Relaxed structures: Ti on InAlAs2(001)

The contact is strained to fit the semiconductor's face, in one or more orientations, and the learned potential PET-MAD chose the terminations. DFT then relaxed each cell, with the semiconductor's middle held.

A periodic cell with two interfaces (Al12As27In12Ti45), relaxed in r2SCAN:
96
Lattice="4.1556 4.1556 0 -8.3112 4.1556 0 -3.8295 -1.2311 37.9056" pbc="T T T"
As -6.233 4.156 0
As -2.078 4.156 0
As 2.078 4.156 0
In -2.078 2.078 1.603
In -6.233 6.233 1.603
In -2.078 6.233 1.603
As -4.156 2.078 3.206
As 0 2.078 3.206
As -4.156 6.233 3.206
Al -8.311 4.156 4.554
Al -4.156 4.156 4.554
Al 0 4.156 4.554
As -6.218 4.17 5.802
As -2.067 4.063 5.947
As 2.047 4.204 5.953
In -2.08 6.262 7.359
In -6.462 6.181 7.464
In -1.997 2.073 7.771
As -4.193 6.431 8.854
Al 0.102 1.549 9.544
As -4.714 2.441 9.56
As 1.362 3.741 9.894
Al -3.486 4.525 10.198
Ti -2.444 1.859 10.793
Al -0.964 4.532 10.946
Ti -4.579 7.563 11.131
As -6.365 5.014 11.397
Ti 0.488 2.73 12.221
Ti -4.989 3.137 12.158
As -2.947 5.753 12.791
As -1.725 0.509 12.954
Ti -2.166 3.195 13.373
Ti -4.223 1.147 13.578
Ti -5.384 6.276 13.602
Ti -7.413 4.22 13.659
Ti 0.849 3.15 15.049
Ti -4.249 4.075 14.976
Ti -6.36 2.147 15.268
Ti -1.135 1.127 15.352
Ti -3.735 1.618 16.24
Ti -1.635 3.748 16.183
Ti -6.733 4.798 16.2
Ti -4.775 6.834 16.272
Ti -5.238 3.243 17.846
Ti -3.227 5.247 17.831
Ti -2.197 0.068 17.896
Ti -0.024 2.193 17.854
Ti -2.625 2.684 18.764
Ti -7.832 3.69 18.781
Ti -0.682 4.827 18.835
Ti -5.78 5.837 18.909
Ti -1.008 1.059 20.366
Ti 0.981 3.212 20.42
Ti -4.195 4.255 20.365
Ti -6.346 2.241 20.597
Ti -3.758 1.642 21.315
Ti -1.672 3.684 21.501
Ti -6.766 4.821 21.727
Ti -8.878 2.633 21.848
Ti -1.385 1.039 22.898
Ti -4.323 3.955 23.002
Ti 0.667 3.058 23.056
Ti -6.37 1.624 23.403
As -3.821 1.364 23.903
Ti -7.612 4.2 24.281
Ti -5.39 6.15 24.474
Ti -2.019 3.149 24.61
Ti -2.054 0.378 25.598
As 0.439 2.418 25.57
In -5.327 3.449 25.682
Ti -3.155 5.29 26.15
Ti -4.688 0.797 26.322
As -8.414 3.292 26.534
Ti -6.079 5.713 27.331
In -2.802 2.733 27.398
Ti -0.12 2.739 28.028
Ti -6.459 2.806 28.263
In -1.901 0.185 28.589
As -4.755 1.028 28.969
As -4.051 5.028 28.963
As -7.62 4.953 29.422
Al -3.835 2.944 30.434
Al -8.014 2.85 30.714
Al 0.347 2.963 30.691
As -1.799 2.916 31.947
As -10.066 2.932 32.037
As -5.86 2.92 31.967
In -5.907 0.847 33.607
In -1.752 0.847 33.607
In -5.907 5.002 33.607
As -3.829 0.847 35.21
As -7.985 5.002 35.21
As -3.829 5.002 35.21
Al -7.985 2.924 36.558
Al -3.829 2.924 36.558
Al 0.326 2.924 36.558

A periodic cell with two interfaces (Al24As57In24Ti78), relaxed in r2SCAN:
183
Lattice="4.1556 4.1556 0 -12.4669 12.4669 0 3.4287 -5.1783 37.5782" pbc="T T T"
As -2.078 4.156 0
As 2.078 4.156 0
As -6.233 8.311 0
As -2.078 8.311 0
As -10.389 12.467 0
As -6.233 12.467 0
In -2.078 2.078 1.603
In 2.078 2.078 1.603
In -6.233 6.233 1.603
In -2.078 6.233 1.603
In -10.389 10.389 1.603
In -6.233 10.389 1.603
As 0 2.078 3.206
As -4.156 6.233 3.206
As 0 6.233 3.206
As -8.311 10.389 3.206
As -4.156 10.389 3.206
As -8.311 14.545 3.206
Al 0 0 4.554
Al -4.156 4.156 4.554
Al 0 4.156 4.554
Al -8.311 8.311 4.554
Al -4.156 8.311 4.554
Al -8.311 12.467 4.554
As -2.063 8.357 5.84
As -2.094 4.052 5.873
As 2.098 4.15 5.944
As -6.232 8.344 5.93
As -10.387 12.49 5.928
As -6.253 12.462 5.915
In -2.154 6.213 7.283
In -6.277 6.23 7.49
In -10.496 10.39 7.503
In -1.958 2.05 7.604
In 2.073 2.082 7.585
In -6.177 10.428 7.576
As -0.15 6.146 8.913
As -4.086 6.467 9.068
As -8.413 10.405 9.106
As -4.087 10.349 9.182
As 0.097 2.13 9.295
As 4.173 2.227 9.336
Al -4.329 4.194 9.965
Al 0.212 4.319 10.615
Al -7.872 8.312 10.586
Al -8.552 12.532 10.606
Al -4.626 8.39 10.771
Al 0.246 0.147 10.913
As -6.153 11.756 11.044
Ti -10.235 10.204 11.063
As -2.336 3.565 11.163
Ti -2.404 6.172 11.268
As -2.022 8.762 11.422
Ti -6.353 9.489 12.744
Ti 1.384 5.813 12.782
Ti 2.382 0.148 12.908
Ti 2.006 3.261 12.872
As 4.489 2.321 13.08
Ti -4.294 3.811 13.093
Ti -5.684 6.582 13.114
As -0.075 1.574 13.205
Ti -0.917 4.129 13.151
As -8.781 10.41 13.239
Ti -6.795 12.468 13.327
Ti -3.627 8.485 13.358
As -4.211 11.067 13.413
As -2.822 5.924 13.752
Ti 0.946 0.236 15.206
Ti -8.1 8.812 15.24
Ti -1.745 1.095 15.273
Ti 3.083 2.157 15.347
Ti -0.35 5.97 15.3
Ti -10.67 10.039 15.303
Ti 0.45 3.191 15.369
Ti -5.944 10.805 15.449
Ti -8.623 11.9 15.436
Ti -2.457 3.913 15.457
Ti -4.82 5.263 15.484
Ti -5.377 8.058 15.577
Ti -3.223 10.153 15.679
Ti -2.688 7.381 15.894
Ti 3.473 3.926 17.534
Ti 2.063 -1.001 17.627
Ti 1.435 1.778 17.599
Ti 0.758 4.779 17.637
Ti -7.749 10.433 17.645
Ti -5.633 12.607 17.582
Ti 4.204 1.016 17.683
Ti -1.385 2.629 17.685
Ti -4.23 3.425 17.792
Ti -1.956 5.449 17.808
Ti -7.182 7.686 17.811
Ti -4.989 9.652 17.85
Ti -4.481 6.691 17.882
Ti -2.375 9.048 18.04
Ti 1.77 -2.658 20.002
Ti 1.061 0.317 20.008
Ti 3.12 2.346 20.013
Ti 0.255 3.064 20
Ti 3.787 -0.478 20.107
Ti -1.832 1.056 20.083
Ti -0.322 5.833 20.095
Ti -2.684 7.156 20.085
Ti -5.394 8.101 20.117
Ti -8.044 9.007 20.124
Ti -2.461 3.895 20.191
Ti -5.965 11.145 20.165
Ti -4.771 5.269 20.283
Ti -3.302 10.232 20.432
Ti 0.744 -1.3 22.169
Ti 1.862 3.463 22.246
Ti -9.092 10.397 22.338
Ti 2.71 0.761 22.389
Ti -0.237 1.281 22.386
Ti -0.685 4.173 22.381
Ti -3.715 8.359 22.411
Ti -6.948 12.551 22.449
Ti -2.883 2.305 22.481
Ti -5.693 6.691 22.493
Ti -8.444 7.647 22.532
Ti -3.015 5.568 22.575
Ti -1.126 7.985 22.672
Ti -6.171 9.669 22.667
As -0.739 5.985 24.241
As 3.419 3.087 24.289
As -1.036 2.597 24.443
As 3.85 -0.456 24.475
Ti -3.41 9.995 24.459
As -4.914 5.529 24.685
Ti 1.64 -1.764 24.766
Ti 1.336 1.367 24.753
Ti 1.513 4.708 24.801
Ti -8.139 9.384 24.758
Ti -2.884 7.199 24.977
Ti -5.592 8.176 24.993
Ti -6.006 11.452 24.963
Ti -3.275 3.617 25.092
Ti -0.865 4.518 26.31
As -7.808 7.411 26.366
Ti 3.435 2.884 26.924
As 1.037 3.089 26.867
In 5.903 0.846 27.221
In 1.748 0.164 27.283
In -3.081 8.894 27.308
In -6.838 10.031 27.402
In -2.699 2.021 27.458
In -3.126 5.652 27.463
As -0.599 0.924 28.811
As 3.666 1.031 28.891
As -0.728 5.252 28.936
As -5.144 5.224 29.006
As 3.577 -3.021 29.068
As -4.936 9.363 29.104
Al -0.661 3.091 30.22
Al 3.394 3.121 30.299
Al -0.75 7.31 30.329
Al -4.824 11.486 30.346
Al 3.448 -1.008 30.385
Al -4.977 7.279 30.377
As -2.766 3.119 31.621
As 1.328 -1.006 31.663
As 5.538 -0.999 31.695
As 1.345 3.113 31.661
As -2.837 7.276 31.68
As -6.982 7.288 31.757
In 1.351 1.055 33.28
In 5.507 1.055 33.28
In -2.805 5.211 33.28
In 1.351 5.211 33.28
In -6.96 9.366 33.28
In -2.805 9.366 33.28
As 3.429 -3.101 34.883
As -0.727 1.055 34.883
As 3.429 1.055 34.883
As -4.883 5.211 34.883
As -0.727 5.211 34.883
As -4.883 9.366 34.883
Al 3.429 -1.023 36.231
Al -0.727 3.133 36.231
Al 3.429 3.133 36.231
Al -4.883 7.289 36.231
Al -0.727 7.289 36.231
Al -4.883 11.444 36.231

A periodic cell with two interfaces (Al24As55In24Ti81), relaxed in r2SCAN:
184
Lattice="-8.3112 0 0 -4.1556 -12.4669 0 2.7251 3.2338 37.0762" pbc="T T T"
As -10.389 -8.311 0
As -6.233 -8.311 0
As -6.233 -4.156 0
As -2.078 -4.156 0
As -6.233 0 0
As -2.078 0 0
In -10.389 -10.389 1.603
In -6.233 -10.389 1.603
In -6.233 -6.233 1.603
In -2.078 -6.233 1.603
In -6.233 -2.078 1.603
In -2.078 -2.078 1.603
As -8.311 -10.389 3.206
As -4.156 -10.389 3.206
As -8.311 -6.233 3.206
As -4.156 -6.233 3.206
As -8.311 -2.078 3.206
As -4.156 -2.078 3.206
Al -8.311 -8.311 4.554
Al -4.156 -8.311 4.554
Al -8.311 -4.156 4.554
Al -4.156 -4.156 4.554
Al -4.156 0 4.554
Al 0 0 4.554
As -2.094 0.083 5.836
As -6.251 -8.395 5.892
As -10.368 -8.29 5.921
As -2.042 -4.167 5.925
As -6.196 0.046 5.928
As -6.295 -4.134 5.963
In -1.695 -1.991 7.379
In -6.356 -6.323 7.465
In -6.712 -10.411 7.624
In -9.88 -10.323 7.579
In -1.988 -6.221 7.583
In -6.71 -1.996 7.563
As -4.126 -10.874 8.518
As -4.31 -2.741 8.576
As -4.213 -6.554 9.018
As -8.284 -6.423 9.333
Al 0.073 -0.883 9.678
Al -8.96 -8.802 9.966
Al -3.892 -8.783 10.011
Al -2.723 -1.384 9.957
As -1.559 -3.678 10.107
Ti -5.84 -11.3 10.431
Ti -10.74 -10.952 10.484
Al -4.188 -4.377 10.488
As -4.283 0.538 10.474
Ti -5.649 -1.818 10.556
As -6.412 -8.718 10.959
Ti -7.59 -4.247 10.985
Ti -4.709 -6.803 11.684
Ti -2.235 -8.056 12.186
Ti -8 -7.061 12.212
Al -2.055 -5.191 12.178
Ti -1.408 -2.242 12.218
Ti -8.049 -10.148 12.302
Ti 0.368 0.033 12.331
Ti -4.754 -9.783 12.543
As -3.929 -2.559 12.578
As -7.143 -2.285 12.671
Ti -5.257 -0.335 12.802
As -6.295 -5.366 12.954
As -1.989 0.409 13.012
As -10.61 -10.397 13.052
Ti -8.355 -4.103 14.057
Ti -8.807 -8.744 14.525
Ti -1.621 -6.386 14.544
Ti -4.36 -6.166 14.543
Ti -5.51 -3.453 14.54
Ti -6.035 -8.562 14.663
Ti -2.709 -3.692 14.691
Ti -3.258 -8.658 14.835
Ti -1.127 -1.461 14.847
Ti -3.753 -1.119 14.861
Ti 0.005 1.215 14.908
Ti -7.063 -10.993 15.084
Ti -6.872 -1.231 15.118
Ti -7.227 -6.294 15.161
Ti -5.528 1.025 15.188
Ti -4.273 -4.673 16.884
Ti -1.271 -4.732 16.91
Ti -5.517 -7.199 17.035
Ti -2.942 -6.982 17.021
Ti -6.892 -4.319 16.965
Ti -8.726 -7.289 17.116
Ti -1.485 0.204 17.105
Ti -9.929 -9.734 17.188
Ti -4.545 -9.732 17.162
Ti -7.221 -9.405 17.175
Ti -2.76 -2.157 17.237
Ti -5.422 -2.106 17.195
Ti -0.053 -2.224 17.296
Ti -7.103 0.315 17.437
Ti -4.303 0.293 17.427
Ti -7.096 -6.134 19.074
Ti -3 -8.633 19.429
Ti -4.412 -6.086 19.369
Ti -5.772 -8.598 19.525
Ti -8.583 -8.67 19.592
Ti -1.561 -6.014 19.592
Ti -8.485 -3.714 19.625
Ti -2.788 -3.672 19.623
Ti -1.45 -1.161 19.59
Ti -2.966 1.402 19.564
Ti -5.645 -3.541 19.69
Ti -0.136 1.325 19.698
Ti -4.209 -1.207 19.829
Ti -5.76 1.34 19.821
Ti -6.932 -1.142 19.901
Ti -8.373 -6.999 21.64
Ti -5.678 -7.036 21.735
Ti -2.948 -7.03 21.66
Ti -7.025 -4.757 21.662
Ti -4.18 -4.701 21.742
Ti -1.721 0.462 21.728
Ti -4.39 -9.571 21.932
Ti -7.088 -9.539 21.911
Ti -0.073 -2.19 21.934
Ti -9.906 -9.48 22.035
Ti -2.762 -2.144 22.009
Ti -4.414 0.449 22.066
Ti 0.961 0.517 22.341
Ti -5.563 -2.211 22.425
Ti -1.452 -4.742 22.723
As -1.486 -7.24 23.885
As -7.577 -3.606 23.943
As -1.173 -0.806 23.859
As -5.674 -8.388 23.983
As -3.534 -3.561 24.021
Ti -7.241 -6.263 24.151
Ti -4.028 -6.282 24.178
As -5.613 1.241 24.289
Ti -1.465 1.641 24.274
Ti -3.165 -9.261 24.444
Ti -8.163 -9.259 24.459
Ti -3.784 -0.755 24.482
Ti -6.947 -0.984 24.615
Ti -1.381 -2.829 25.211
Ti -5.584 -3.269 25.565
As -5.632 -5.663 26.021
In -3.405 1.406 26.772
In 0.577 1.376 26.767
In -7.617 -7.752 26.886
In -3.61 -7.742 26.881
In -3.541 -1.674 27.077
In -7.613 -1.74 27.175
As -1.447 -2.963 28.207
As -1.453 -7.145 28.374
As -5.54 -2.985 28.364
As -5.572 1.236 28.4
As -1.418 1.176 28.547
As -5.607 -7.339 28.621
Al -1.432 -5.087 29.721
Al -9.74 -9.189 29.798
Al -5.579 -5.138 29.782
Al -1.426 -0.929 29.797
Al -5.57 -0.846 29.787
Al -5.585 -9.324 29.999
As -7.676 -5.058 31.122
As -3.492 -5.062 31.129
As -7.708 -9.24 31.22
As -3.461 -9.239 31.22
As -3.501 -0.929 31.165
As 0.658 -0.929 31.158
In -7.664 -7.155 32.778
In -3.508 -7.155 32.778
In -7.664 -3 32.778
In -3.508 -3 32.778
In -3.508 1.156 32.778
In 0.647 1.156 32.778
As -5.586 -7.155 34.381
As -1.43 -7.155 34.381
As -5.586 -3 34.381
As -1.43 -3 34.381
As -5.586 1.156 34.381
As -1.43 1.156 34.381
Al -9.742 -9.233 35.729
Al -5.586 -9.233 35.729
Al -5.586 -5.077 35.729
Al -1.43 -5.077 35.729
Al -5.586 -0.922 35.729
Al -1.43 -0.922 35.729

A periodic cell with two interfaces (Al20As46In20Ti64), relaxed in r2SCAN:
150
Lattice="4.1556 4.1556 0 -12.4669 8.3112 0 -5.2922 0.2945 37.1607" pbc="T T T"
As -6.233 4.156 0
As -2.078 4.156 0
As 2.078 4.156 0
As -10.389 8.311 0
As -6.233 8.311 0
In -2.078 2.078 1.603
In -6.233 6.233 1.603
In -2.078 6.233 1.603
In -10.389 10.389 1.603
In -6.233 10.389 1.603
As 0 2.078 3.206
As -8.311 6.233 3.206
As -4.156 6.233 3.206
As 0 6.233 3.206
As -8.311 10.389 3.206
Al -4.156 4.156 4.554
Al 0 4.156 4.554
Al -12.467 8.311 4.554
Al -8.311 8.311 4.554
Al -4.156 8.311 4.554
As -2.063 4.143 5.825
As -6.28 4.241 5.907
As -6.251 8.27 5.924
As -10.369 8.375 5.896
As 2.098 4.149 5.984
In -2.357 6.256 7.386
In -2.104 2.131 7.537
In -10.065 6.255 7.469
In -6.077 6.272 7.689
In -10.29 10.436 7.704
As -4.227 2.739 9.049
As -0.154 2.884 9.185
Al -4.12 5.255 9.313
As -11.975 7.232 9.394
Al -1.393 4.922 9.847
Al -10 8.841 9.876
As -7.856 7.463 10.092
As -4.346 7.998 10.243
Ti -9.931 5.86 10.278
Ti -3.302 3.304 11.523
Ti -0.19 2.866 11.691
Ti -3.285 6.36 11.689
Ti -12.327 7.78 11.814
As -1.945 1.036 12.068
As -5.336 4.813 12.18
As -10.494 9.759 12.165
Ti -5.923 7.393 12.27
As -1.182 5.072 12.394
Al -8.787 7.577 12.414
Al -7.805 4.863 12.582
As -6.727 9.911 12.674
Ti -5.644 2.904 13.942
Ti -10.507 11.699 13.937
Ti -3.462 4.827 14.008
Ti -12.539 9.55 14.019
Ti -2.94 1.928 14.369
Ti -0.742 3.877 14.603
Ti -9.862 8.849 14.581
Ti -9.099 6.083 14.733
Ti -11.98 6.859 14.685
Ti -7.082 8.199 14.715
Ti -6.247 5.513 14.804
Ti -4.173 7.49 14.806
Ti -4.275 3.538 16.365
Ti -2.164 5.639 16.377
Ti -13.346 8.417 16.428
Ti -11.186 10.456 16.358
Ti 0.53 4.894 16.943
Ti -10.499 7.5 16.936
Ti -8.446 9.531 16.941
Ti -1.558 2.883 16.988
Ti -7.711 6.777 17.111
Ti -5.64 8.852 17.109
Ti -6.993 4.085 17.194
Ti -4.92 6.178 17.223
Ti -12.523 9.7 18.697
Ti -10.53 11.86 18.818
Ti -5.563 2.662 18.936
Ti -3.499 4.775 18.913
Ti -12.066 6.88 19.307
Ti -9.916 8.96 19.32
Ti -2.72 2.021 19.466
Ti -9.211 6.192 19.513
Ti -0.81 4.055 19.556
Ti -7.131 8.28 19.558
Ti -6.38 5.471 19.747
Ti -4.243 7.51 19.797
Ti -11.377 10.666 20.982
Ti -4.352 3.578 21.139
Ti -13.211 8.757 21.232
Ti -2.246 5.638 21.509
Ti -10.684 7.625 21.594
Ti -8.596 9.76 21.675
Ti -3.586 0.825 21.766
Ti -9.957 4.832 21.986
Ti -7.914 6.927 21.963
Ti -1.764 2.857 22.276
Ti -7.024 4.053 22.291
Ti -5.163 6.116 22.266
As -10.085 11.534 22.963
Ti -4.58 3.132 23.621
Ti -11.93 10.02 23.651
As -0.832 4.727 23.842
As -9.603 8.516 23.828
Ti -11.947 7.18 24.022
Ti -3.099 5.836 24.189
As -4.664 7.803 24.188
Ti -9.128 6.125 24.411
Ti -7.105 8.408 24.471
Ti -14.85 9.141 24.552
Ti -6.477 4.789 24.958
Ti -1.624 3.161 25.643
As -12.682 8.869 25.827
As -3.994 4.281 25.946
Ti -9.165 4.382 26.724
In -11.626 6.054 26.719
In -11.334 11.12 26.748
In -7.402 6.79 26.841
In -6.916 2.638 26.913
In -3.446 1.721 27.139
As -9.511 6.437 28.475
As -5.193 6.627 28.492
As -9.416 10.625 28.483
As -13.578 10.795 28.455
As -5.276 2.302 28.856
Al -13.558 8.629 29.775
Al -5.251 4.525 29.896
Al -9.507 8.581 29.857
Al -9.438 4.45 29.97
Al -1.155 4.351 30.042
As -15.614 8.594 31.242
As -11.547 8.596 31.232
As -7.414 8.595 31.229
As -7.335 4.473 31.254
As -3.243 4.455 31.308
In -7.37 2.372 32.862
In -3.214 2.372 32.862
In -11.526 6.528 32.862
In -7.37 6.528 32.862
In -11.526 10.684 32.862
As -5.292 2.372 34.465
As -13.604 6.528 34.465
As -9.448 6.528 34.465
As -5.292 6.528 34.465
As -13.604 10.684 34.465
Al -9.448 4.45 35.813
Al -5.292 4.45 35.813
Al -1.137 4.45 35.813
Al -13.604 8.606 35.813
Al -9.448 8.606 35.813
